Relaxed point defects in TlInTeO6 (P321)

Each is one defect in a periodic cell, named by the atoms that it adds and removes. Nearby atoms may have rearranged, and its site needn't be the most stable one. Unless it was free, the lattice is the bulk crystal's, which may come from another functional.

Te in place of one In atom (In8O54Te10Tl9, charge +2, atomic moments summing to 0.9 μB), loosely relaxed in r2SCAN+rVV10:
81
Lattice="8.9877 0 -4.9373 -4.4938 7.7836 -4.9373 4.4938 7.7836 4.9373" pbc="T T T"
In 5.804 5.571 -7.433
In 1.876 7.782 -7.408
In 5.737 9.958 -7.371
O 4.495 4.199 -6.384
O 7.637 9.477 -6.353
O 7.505 4.706 -6.271
O 0.283 6.737 -6.276
O 1.397 9.619 -6.32
O 5.743 11.91 -6.317
O 3.172 6.862 -6.01
O 5.922 7.134 -6.009
O 4.314 9.348 -5.895
Tl 2.839 4.796 -4.991
Tl -1.166 7.775 -5.023
Tl 2.792 10.772 -4.961
Tl 7.298 2.92 -4.928
Te 4.474 7.716 -4.913
Tl 7.274 12.653 -4.919
Tl 7.818 7.822 -4.826
O 8.841 13.979 -3.865
O 7.707 0.896 -3.824
O 4.341 6.151 -3.845
O -3.061 8.393 -3.834
O 5.828 8.414 -3.769
O 3.028 8.559 -3.748
O 5.719 3.618 -3.572
O 7.656 5.997 -3.565
O 9.334 8.833 -3.631
O -1.52 10.803 -3.601
O 7.52 10.892 -3.609
O 1.174 11.36 -3.578
O 4.746 1.026 -3.544
O 2.987 3.173 -3.545
O 8.949 3.553 -3.51
O -1.305 6.069 -3.51
O 0.33 8.689 -3.514
O 4.417 11.355 -3.512
O 5.858 13.741 -3.536
O 1.491 6.095 -3.434
In 1.309 2.247 -2.454
Te 4.498 2.611 -2.483
Te 9.026 5.171 -2.464
In 5.829 5.53 -2.487
Te 1.791 7.789 -2.455
In 10.906 7.779 -2.491
In 5.833 10.068 -2.465
Te -0.05 10.379 -2.487
Te 9.034 10.384 -2.514
Te 4.463 12.974 -2.454
In 1.255 13.325 -2.5
Te -0.009 5.186 -2.423
O 1.473 9.493 -1.481
O 3.129 1.817 -1.369
O 1.225 4.213 -1.351
O 4.473 4.222 -1.4
O 7.516 4.692 -1.369
O 9.294 6.756 -1.402
O 0.341 6.882 -1.394
O 7.668 9.534 -1.44
O 10.435 9.621 -1.438
O -0.025 11.931 -1.391
O 5.696 11.955 -1.36
O 2.951 12.434 -1.376
O 3.052 7.025 -1.177
O -0.129 1.59 -1.074
O 12.201 6.862 -1.119
O 5.884 7.144 -1.137
O 4.354 9.406 -1.112
O 1.398 14.913 -1.139
Tl 2.837 4.79 0.015
Tl 7.898 7.767 -0.025
Te 13.467 7.777 -0.008
Te 4.521 7.854 -0.019
Tl 2.862 10.76 0.021
O 4.333 6.223 0.976
O 5.949 8.482 1.061
O 3.231 8.725 1.085
O 1.268 11.427 1.342
O 1.444 5.924 1.382
O 7.592 6.024 1.402
O 4.558 11.449 1.375

In in place of one O atom (In10O53Te9Tl9, charge +1), relaxed in r2SCAN+rVV10:
81
Lattice="8.9877 0 -4.9373 -4.4938 7.7836 -4.9373 4.4938 7.7836 4.9373" pbc="T T T"
In 5.591 9.944 -7.865
In 5.765 5.59 -7.46
In 1.908 7.796 -7.45
O 1.397 9.594 -6.364
O 4.504 4.231 -6.282
O 7.463 4.716 -6.336
O 0.327 6.722 -6.27
O 7.509 9.515 -6.314
O 3.291 6.952 -6.087
O 5.958 7.106 -5.953
O 4.576 9.532 -6.006
Tl 7.151 12.948 -5.286
Tl 7.229 2.935 -5
Tl -1.061 7.732 -5.01
Tl 2.859 4.897 -4.902
Tl 7.956 7.607 -4.923
Te 4.513 7.819 -4.937
In 6.17 10.586 -4.943
Tl 2.657 10.736 -4.921
O 3.145 8.739 -3.963
O 8.852 13.946 -3.989
O -2.952 8.228 -3.856
O 5.915 8.675 -3.873
O 7.87 0.893 -3.773
O 4.35 6.324 -3.784
O 8.794 3.573 -3.687
O 4.807 1.042 -3.594
O 2.979 3.138 -3.579
O -1.37 5.988 -3.605
O 1.403 5.962 -3.566
O 9.176 8.857 -3.562
O 1.103 11.381 -3.605
O 5.671 3.653 -3.549
O 0.19 8.822 -3.542
O -1.617 11.005 -3.45
O 4.568 11.297 -3.523
O 10.139 11.415 -3.549
O 7.587 6.029 -3.407
O 5.919 13.738 -3.441
O 7.408 10.94 -3.276
In 10.794 7.797 -2.57
In 1.29 2.246 -2.504
Te 4.474 2.587 -2.497
Te -0.025 5.171 -2.507
In 1.893 7.8 -2.511
Te -0.061 10.373 -2.453
In 1.323 13.26 -2.5
Te 8.956 5.143 -2.39
In 5.724 5.521 -2.384
Te 8.991 10.399 -2.403
Te 4.551 12.932 -2.41
In 5.873 9.932 -2.029
O 3.125 1.731 -1.428
O 1.194 4.164 -1.421
O 4.379 4.167 -1.379
O 0.287 6.752 -1.436
O 1.339 9.566 -1.397
O 10.454 9.624 -1.442
O 0.063 11.926 -1.374
O 3.023 12.329 -1.428
O 9.303 6.799 -1.318
O 7.34 4.671 -1.241
O 12.2 7.064 -1.201
O 5.872 7.243 -1.173
O 7.753 9.523 -1.206
O 5.708 11.934 -1.24
O 1.45 14.882 -1.194
O 3.156 6.888 -1.095
O 4.186 9.33 -1.099
O 0.012 1.628 -0.986
Tl 2.731 4.89 -0.031
Te 4.445 7.772 0.01
Tl 2.7 10.708 0.027
Tl 7.887 7.691 0.065
O 4.385 6.181 1.05
O 5.911 8.483 1.022
O 3.203 8.7 1.125
O 1.362 5.996 1.33
O 7.665 5.95 1.425
O 4.404 11.343 1.386
Te 4.558 7.759 4.874

In in place of one O atom (In10O53Te9Tl9, charge +3), loosely relaxed in r2SCAN+rVV10:
81
Lattice="8.9877 0 -4.9373 -4.4938 7.7836 -4.9373 4.4938 7.7836 4.9373" pbc="T T T"
In 5.656 9.87 -7.805
In 5.734 5.581 -7.467
In 1.941 7.76 -7.475
O 1.451 9.563 -6.38
O 4.484 4.219 -6.288
O 7.47 4.689 -6.275
O 0.342 6.716 -6.298
O 7.45 9.61 -6.323
O 3.299 6.913 -6.111
O 5.942 7.151 -6.008
O 4.533 9.53 -5.994
Tl 7.097 12.985 -5.347
Tl 7.264 2.929 -4.987
Tl -1.043 7.697 -5.005
Tl 7.913 7.732 -5.042
Tl 2.81 4.89 -4.931
Te 4.493 7.798 -4.941
In 6.09 10.61 -4.91
Tl 2.638 10.694 -4.931
O 3.124 8.69 -3.958
O 8.802 13.94 -4.024
O 5.894 8.672 -3.879
O 7.899 0.953 -3.758
O 4.353 6.282 -3.824
O -2.945 8.166 -3.837
O 4.861 1.035 -3.629
O 4.512 11.299 -3.551
O 1.144 11.397 -3.591
O 10.126 11.409 -3.572
O 3.04 3.18 -3.543
O 5.778 3.64 -3.534
O 1.392 5.95 -3.536
O -1.372 5.981 -3.542
O 7.509 6.118 -3.508
O 0.174 8.816 -3.524
O 9.128 8.811 -3.54
O 5.924 13.696 -3.47
O 8.924 3.659 -3.415
O 7.385 10.943 -3.305
In 10.784 7.836 -2.565
In 1.342 2.253 -2.483
Te 4.536 2.569 -2.511
Te -0.017 5.157 -2.464
Te 8.849 5.317 -2.506
In 1.884 7.805 -2.477
Te -0.06 10.394 -2.476
In 1.313 13.288 -2.484
In 5.697 5.544 -2.404
Te 8.975 10.4 -2.421
Te 4.533 12.925 -2.426
In 5.857 9.885 -2.019
O 3.185 1.706 -1.451
O 10.432 9.623 -1.45
O 1.206 4.154 -1.36
O 0.314 6.729 -1.368
O 1.285 9.583 -1.369
O -0.028 11.974 -1.42
O 3.001 12.371 -1.41
O 4.529 4.123 -1.347
O 7.531 4.691 -1.287
O 9.317 6.71 -1.289
O 5.663 11.894 -1.253
O 12.189 7.107 -1.214
O 5.887 7.224 -1.155
O 7.741 9.512 -1.211
O 1.441 14.945 -1.225
O 3.171 6.818 -1.112
O 4.134 9.285 -1.148
O 0.059 1.698 -0.911
Tl 2.812 4.831 -0.066
Te 4.423 7.758 0.003
Tl 2.726 10.724 0.03
Tl 7.855 7.73 0.115
O 5.868 8.532 0.996
O 4.368 6.176 1.057
O 3.154 8.678 1.081
O 2.892 3.188 1.413
O 7.652 5.96 1.404
O 4.416 11.326 1.436
O 1.383 5.91 1.458
Te 4.557 7.771 4.875

In in place of one O atom (In10O53Te9Tl9, charge +5), loosely relaxed in r2SCAN+rVV10:
81
Lattice="8.9877 0 -4.9373 -4.4938 7.7836 -4.9373 4.4938 7.7836 4.9373" pbc="T T T"
In 5.866 5.644 -7.798
In 2.055 7.684 -7.435
In 5.82 9.801 -7.432
O 0.388 6.705 -6.355
O 4.567 4.276 -6.336
O 1.543 9.555 -6.344
O 7.605 9.566 -6.335
O 7.537 4.467 -6.231
O 5.933 6.933 -5.992
O 4.403 9.291 -5.992
O 3.197 6.828 -5.888
Tl 7.342 2.486 -5.079
Tl -0.951 7.732 -4.973
Tl 7.242 12.59 -5.023
Tl 2.619 4.821 -4.927
In 6.011 5.074 -4.924
Te 4.497 7.776 -4.872
Tl 7.947 7.922 -4.939
Tl 2.803 10.641 -4.863
O 5.992 8.393 -3.853
O 4.516 6.106 -3.805
O -2.926 8.16 -3.764
O 8.66 14.015 -3.79
O 5.037 1.04 -3.652
O 8.016 0.994 -3.673
O 3.289 8.654 -3.721
O 3.187 3.11 -3.608
O 9.278 8.832 -3.557
O -1.565 10.795 -3.645
O 7.497 10.951 -3.578
O 1.146 11.417 -3.624
O 4.497 11.355 -3.618
O 5.932 13.691 -3.618
O 5.998 3.543 -3.516
O 10.22 5.947 -3.522
O -1.193 5.953 -3.504
O 7.508 5.957 -3.517
O 0.319 8.772 -3.536
O 0.073 3.588 -3.438
O 1.533 5.931 -3.359
Te 4.645 2.525 -2.48
In 10.886 7.759 -2.528
In 5.808 9.994 -2.48
Te -0.026 10.37 -2.517
Te 8.994 10.429 -2.52
Te 4.51 12.954 -2.526
In 1.337 13.291 -2.527
In 1.472 2.313 -2.425
Te 0.105 5.155 -2.341
Te 8.868 5.378 -2.289
In 1.92 7.818 -2.342
In 5.616 5.637 -2.018
O 9.98 3.991 -1.697
O 3.274 1.612 -1.508
O 10.378 9.585 -1.486
O -0.182 12.027 -1.511
O 4.478 4.069 -1.359
O 7.665 9.636 -1.391
O 1.369 9.677 -1.389
O 5.708 11.907 -1.43
O 3.022 12.392 -1.439
O 7.422 4.678 -1.29
O 0.29 6.727 -1.259
O 9.262 6.849 -1.256
O 1.264 4.132 -1.189
O 3.369 6.856 -1.115
O 0.121 1.52 -1.016
O 12.128 6.997 -1.022
O 6.021 7.303 -0.977
O 4.395 9.416 -1.033
O 1.496 14.668 -0.976
Tl 2.88 10.764 -0.007
Te 0.102 15.472 -0.01
Tl 2.852 4.876 0.123
Te 4.511 7.873 0.082
Tl 7.886 7.976 0.157
O 4.323 6.26 1.142
O 3.152 8.735 1.082
O 5.912 8.457 1.236
O 1.232 11.432 1.308
O 7.655 6.055 1.373

In in place of one O atom (In10O53Te9Tl9, charge +2, atomic moments summing to 0.9 μB), loosely relaxed in r2SCAN+rVV10:
81
Lattice="8.9877 0 -4.9373 -4.4938 7.7836 -4.9373 4.4938 7.7836 4.9373" pbc="T T T"
In 5.647 9.877 -7.815
In 5.737 5.593 -7.474
In 1.937 7.76 -7.475
O 1.44 9.558 -6.374
O 4.493 4.23 -6.282
O 7.466 4.703 -6.292
O 0.34 6.715 -6.301
O 7.456 9.594 -6.317
O 3.296 6.92 -6.105
O 5.941 7.147 -6.003
O 4.543 9.534 -5.997
Tl 7.084 12.973 -5.374
Tl 7.264 2.94 -4.988
Tl -1.041 7.703 -5.005
Tl 7.925 7.718 -5.029
Tl 2.817 4.888 -4.93
Te 4.496 7.805 -4.939
In 6.105 10.614 -4.909
Tl 2.637 10.708 -4.935
O 3.125 8.699 -3.959
O 8.803 13.929 -4.027
O 5.895 8.675 -3.874
O 7.89 0.933 -3.763
O 4.353 6.29 -3.816
O -2.952 8.16 -3.829
O 4.847 1.033 -3.618
O -1.371 5.978 -3.566
O 1.136 11.392 -3.587
O 10.132 11.413 -3.561
O 3.028 3.179 -3.535
O 5.759 3.642 -3.528
O 8.901 3.639 -3.475
O 1.393 5.95 -3.549
O 7.517 6.106 -3.502
O 0.173 8.82 -3.522
O 9.13 8.827 -3.533
O 4.525 11.29 -3.54
O 5.927 13.699 -3.465
O 7.386 10.944 -3.291
In 10.778 7.84 -2.563
In 1.333 2.249 -2.483
Te 4.528 2.569 -2.502
Te -0.02 5.158 -2.479
Te 8.865 5.293 -2.502
In 1.888 7.801 -2.485
Te -0.057 10.393 -2.461
In 1.319 13.281 -2.484
In 5.7 5.541 -2.399
Te 8.976 10.409 -2.413
Te 4.541 12.923 -2.428
In 5.86 9.885 -2.016
O 3.173 1.713 -1.436
O 1.2 4.154 -1.375
O 0.314 6.732 -1.39
O 1.293 9.57 -1.365
O 10.434 9.629 -1.44
O 0.013 11.959 -1.394
O 3.009 12.365 -1.415
O 4.515 4.126 -1.337
O 7.501 4.681 -1.29
O 9.308 6.739 -1.3
O 12.193 7.101 -1.224
O 5.886 7.238 -1.163
O 7.743 9.533 -1.195
O 5.665 11.895 -1.246
O 1.444 14.933 -1.22
O 3.173 6.826 -1.112
O 4.137 9.291 -1.14
O 0.065 1.682 -0.912
Tl 2.798 4.835 -0.061
Te 4.426 7.76 0.005
Tl 2.718 10.726 0.027
Tl 7.863 7.722 0.104
O 5.875 8.529 0.998
O 4.385 6.175 1.051
O 3.159 8.677 1.088
O 2.887 3.202 1.441
O 1.378 5.935 1.421
O 7.656 5.95 1.402
O 4.41 11.322 1.426
Te 4.554 7.759 4.876

In in place of one O atom (In10O53Te9Tl9, charge +4, atomic moments summing to 0.8 μB), loosely relaxed in r2SCAN+rVV10:
81
Lattice="8.9877 0 -4.9373 -4.4938 7.7836 -4.9373 4.4938 7.7836 4.9373" pbc="T T T"
In 5.872 5.631 -7.799
In 2.014 7.699 -7.419
In 5.847 9.817 -7.414
O 5.548 11.782 -6.559
O 4.562 4.279 -6.327
O 7.527 4.506 -6.258
O 0.375 6.706 -6.339
O 7.626 9.545 -6.328
O 1.518 9.563 -6.337
O 5.917 6.938 -6.004
O 4.37 9.291 -6.039
O 3.192 6.825 -5.901
Tl 7.38 2.558 -5.033
Tl -0.975 7.746 -4.965
Tl 7.222 12.573 -5.023
Tl 2.626 4.826 -4.934
In 6.003 5.092 -4.92
Te 4.488 7.791 -4.895
Tl 7.959 7.904 -4.922
Tl 2.808 10.655 -4.871
O 5.981 8.439 -3.897
O 4.52 6.129 -3.807
O -2.964 8.186 -3.769
O 8.686 13.966 -3.832
O 7.946 0.927 -3.71
O 3.273 8.661 -3.748
O 4.981 1.046 -3.62
O 3.152 3.14 -3.576
O -1.547 10.807 -3.614
O 7.518 10.947 -3.555
O 1.171 11.409 -3.606
O 4.495 11.353 -3.6
O 5.923 13.702 -3.604
O 0.055 3.599 -3.453
O 5.95 3.573 -3.48
O -1.194 5.991 -3.504
O 7.498 5.99 -3.543
O 0.328 8.774 -3.534
O 9.292 8.828 -3.539
O 1.532 5.938 -3.374
Te 4.607 2.536 -2.457
In 10.891 7.765 -2.511
In 5.823 9.997 -2.476
Te -0.003 10.365 -2.504
Te 9.015 10.421 -2.494
Te 4.509 12.956 -2.517
In 1.334 13.287 -2.511
In 1.437 2.303 -2.437
Te 0.104 5.168 -2.353
Te 8.89 5.322 -2.341
In 1.931 7.815 -2.349
In 5.627 5.624 -2.022
O 3.237 1.647 -1.466
O -0.141 12.003 -1.482
O 7.674 9.625 -1.376
O 10.401 9.591 -1.447
O 1.387 9.658 -1.372
O 5.711 11.907 -1.428
O 3.026 12.407 -1.419
O 4.467 4.082 -1.323
O 7.43 4.652 -1.313
O 0.31 6.73 -1.259
O 9.255 6.806 -1.3
O 1.248 4.128 -1.204
O 3.378 6.858 -1.128
O 12.144 6.937 -1.06
O 0.083 1.505 -1.032
O 6.03 7.309 -1.007
O 4.398 9.41 -1.043
O 1.499 14.705 -0.998
Tl 2.878 10.753 -0.011
Te 0.079 15.459 -0.018
Tl 2.852 4.869 0.109
Te 4.523 7.865 0.071
Tl 7.903 7.934 0.13
O 4.363 6.245 1.11
O 3.167 8.721 1.083
O 5.925 8.46 1.215
O 1.254 11.416 1.331
O 1.286 5.935 1.403
O 7.649 6.041 1.369

In in place of one Te atom (In10O54Te8Tl9, charge -3), relaxed in r2SCAN+rVV10:
81
Lattice="8.9877 0 -4.9373 -4.4938 7.7836 -4.9373 4.4938 7.7836 4.9373" pbc="T T T"
In 4.494 7.781 -9.845
In 5.764 5.528 -7.42
In 1.906 7.811 -7.42
In 5.812 10.009 -7.421
O 4.439 4.136 -6.324
O 7.469 4.64 -6.268
O 0.285 6.779 -6.266
O 7.681 9.559 -6.323
O 1.364 9.656 -6.325
O 5.728 11.931 -6.269
O 3.166 6.902 -5.974
O 5.921 7.07 -5.971
O 4.399 9.374 -5.971
Tl 7.329 2.855 -4.929
Tl 2.797 4.839 -4.944
Tl -1.191 7.792 -4.93
Te 4.494 7.783 -4.917
Tl 7.891 7.784 -4.945
Tl 2.795 10.724 -4.945
Tl 7.343 12.7 -4.93
O 4.346 6.213 -3.827
O 5.926 8.439 -3.827
O 3.205 8.693 -3.83
O 7.643 1.083 -3.689
O -2.881 8.403 -3.691
O 8.723 13.855 -3.693
O 2.95 3.144 -3.563
O 5.68 3.633 -3.596
O 0.306 8.828 -3.594
O 9.282 8.765 -3.563
O 7.492 10.885 -3.595
O 1.247 11.438 -3.566
O 4.691 1.027 -3.519
O 9.017 3.631 -3.529
O -1.363 5.94 -3.53
O 1.4 5.907 -3.516
O 7.664 6.042 -3.516
O -1.457 10.988 -3.521
O 10.243 11.331 -3.522
O 4.415 11.399 -3.514
O 5.826 13.777 -3.527
Te 4.463 2.632 -2.485
In 5.829 5.528 -2.505
In 1.873 7.755 -2.504
In 5.779 10.066 -2.504
Te 8.969 10.333 -2.486
Te 0.048 10.384 -2.486
In 1.253 2.128 -2.385
Te -0.019 5.134 -2.441
Te 9.044 5.199 -2.441
In 11.009 7.804 -2.386
Te 4.456 13.016 -2.439
In 1.219 13.416 -2.386
O 3.123 1.883 -1.354
O 4.453 4.247 -1.425
O 7.516 4.649 -1.384
O 0.269 6.733 -1.385
O 7.577 9.516 -1.424
O 10.288 9.548 -1.356
O 1.452 9.59 -1.426
O 0.068 11.922 -1.358
O 5.697 11.968 -1.384
O -0.391 1.627 -1.299
O 1.21 4.143 -1.346
O 12.262 6.63 -1.297
O 9.288 6.759 -1.344
O 2.983 12.448 -1.344
O 1.606 15.094 -1.302
O 3.204 6.868 -1.154
O 5.929 7.123 -1.154
O 4.346 9.354 -1.155
Te 4.493 7.782 -0.072
Tl 2.796 4.867 -0.004
Tl 7.868 7.771 -0.004
Tl 2.818 10.712 -0.004
O 4.405 6.197 0.99
O 5.911 8.501 0.985
O 3.164 8.652 0.988
O 1.416 5.992 1.395
O 7.583 6.015 1.397
O 4.48 11.341 1.397

In in place of one Te atom (In10O54Te8Tl9, charge -2, atomic moments summing to 0.9 μB), relaxed in r2SCAN+rVV10:
81
Lattice="8.9877 0 -4.9373 -4.4938 7.7836 -4.9373 4.4938 7.7836 4.9373" pbc="T T T"
In 4.503 7.786 -9.844
In 5.783 5.521 -7.401
In 1.901 7.819 -7.413
In 5.804 10.016 -7.41
O 4.436 4.155 -6.331
O 7.477 4.618 -6.259
O 0.289 6.77 -6.273
O 7.663 9.562 -6.323
O 1.365 9.654 -6.322
O 5.75 11.958 -6.269
O 3.176 6.9 -5.992
O 5.919 7.077 -5.981
O 4.395 9.376 -5.976
Tl 7.319 2.858 -4.912
Tl 2.796 4.849 -4.938
Tl -1.173 7.774 -4.945
Te 4.491 7.783 -4.918
Tl 7.881 7.782 -4.948
Tl 2.799 10.721 -4.943
Tl 7.335 12.67 -4.924
O 4.344 6.215 -3.828
O 5.925 8.438 -3.831
O 3.2 8.693 -3.833
O 7.643 1.073 -3.704
O -2.893 8.399 -3.701
O 8.754 13.851 -3.736
O 2.96 3.144 -3.57
O 5.685 3.635 -3.589
O 0.282 8.81 -3.588
O 9.265 8.79 -3.579
O 7.482 10.907 -3.592
O 1.234 11.423 -3.578
O 4.706 1.032 -3.533
O 9.009 3.628 -3.507
O 1.399 5.912 -3.507
O -1.362 5.951 -3.511
O 7.658 6.043 -3.513
O -1.474 10.962 -3.543
O 4.435 11.392 -3.524
O 10.226 11.353 -3.544
O 5.863 13.767 -3.519
Te 4.467 2.628 -2.486
In 5.82 5.531 -2.497
In 1.875 7.76 -2.494
In 5.775 10.05 -2.495
Te 0.028 10.382 -2.494
Te 8.968 10.352 -2.489
In 1.269 2.154 -2.413
Te -0.014 5.137 -2.43
Te 9.034 5.208 -2.436
In 10.954 7.823 -2.431
Te 4.48 13.002 -2.444
In 1.267 13.381 -2.424
O 3.123 1.852 -1.372
O 4.449 4.24 -1.424
O 7.517 4.656 -1.374
O 0.274 6.73 -1.368
O 7.584 9.525 -1.432
O 1.435 9.601 -1.431
O 10.305 9.573 -1.377
O 0.029 11.947 -1.392
O 5.705 11.955 -1.378
O 2.999 12.432 -1.355
O -0.361 1.618 -1.283
O 1.211 4.137 -1.337
O 12.219 6.692 -1.252
O 9.286 6.771 -1.344
O 1.596 15.029 -1.264
O 3.203 6.866 -1.141
O 5.929 7.123 -1.141
O 4.34 9.349 -1.144
Te 4.492 7.779 -0.059
Tl 2.802 4.866 -0.001
Tl 7.866 7.781 -0.002
Tl 2.818 10.711 -0.003
O 4.392 6.203 1.02
O 5.912 8.486 1.005
O 3.168 8.662 1.002
O 1.417 5.99 1.405
O 7.614 6.008 1.388
O 4.475 11.346 1.405
